Relaxed structures: I41/amd Sn(110) on Fm-3m HfN(100)

4 cells of Sn(110) on 5 of HfN(100), with [001] along [011]; the film is strained by +0.2% and −3.3% in the plane and +1.5% along its normal. The learned potential PET-MAD placed the film on the substrate, for up to three pairs of terminations. DFT then relaxed up to 6 Å on each side of the interface, with the rest of the substrate held and the rest of the film rigid, and the same atoms of each slab alone.

The strained slab of I41/amd Sn(110) alone (Sn24), relaxed in r2SCAN+rVV10:
24
Lattice="3.192 0 0 0 15.9599 0 0 0 24" pbc="T T F"
Sn 0.568 3.606 6.805
Sn 2.162 7.595 6.8
Sn 0.564 11.58 6.801
Sn 2.165 15.575 6.801
Sn 2.258 1.788 8.786
Sn 0.657 5.783 8.784
Sn 2.258 9.768 8.786
Sn 0.677 13.758 8.782
Sn 2.059 3.846 10.946
Sn 0.461 7.836 10.948
Sn 2.043 11.826 10.944
Sn 0.454 15.814 10.945
Sn 0.736 2.007 13.016
Sn 2.332 5.997 13.016
Sn 0.736 9.987 13.016
Sn 2.332 13.977 13.016
Sn 1.532 0.012 15.16
Sn 3.128 4.002 15.16
Sn 1.532 7.992 15.16
Sn 3.128 11.982 15.16
Sn 2.339 2.003 17.2
Sn 0.743 5.993 17.2
Sn 2.339 9.983 17.2
Sn 0.743 13.973 17.2
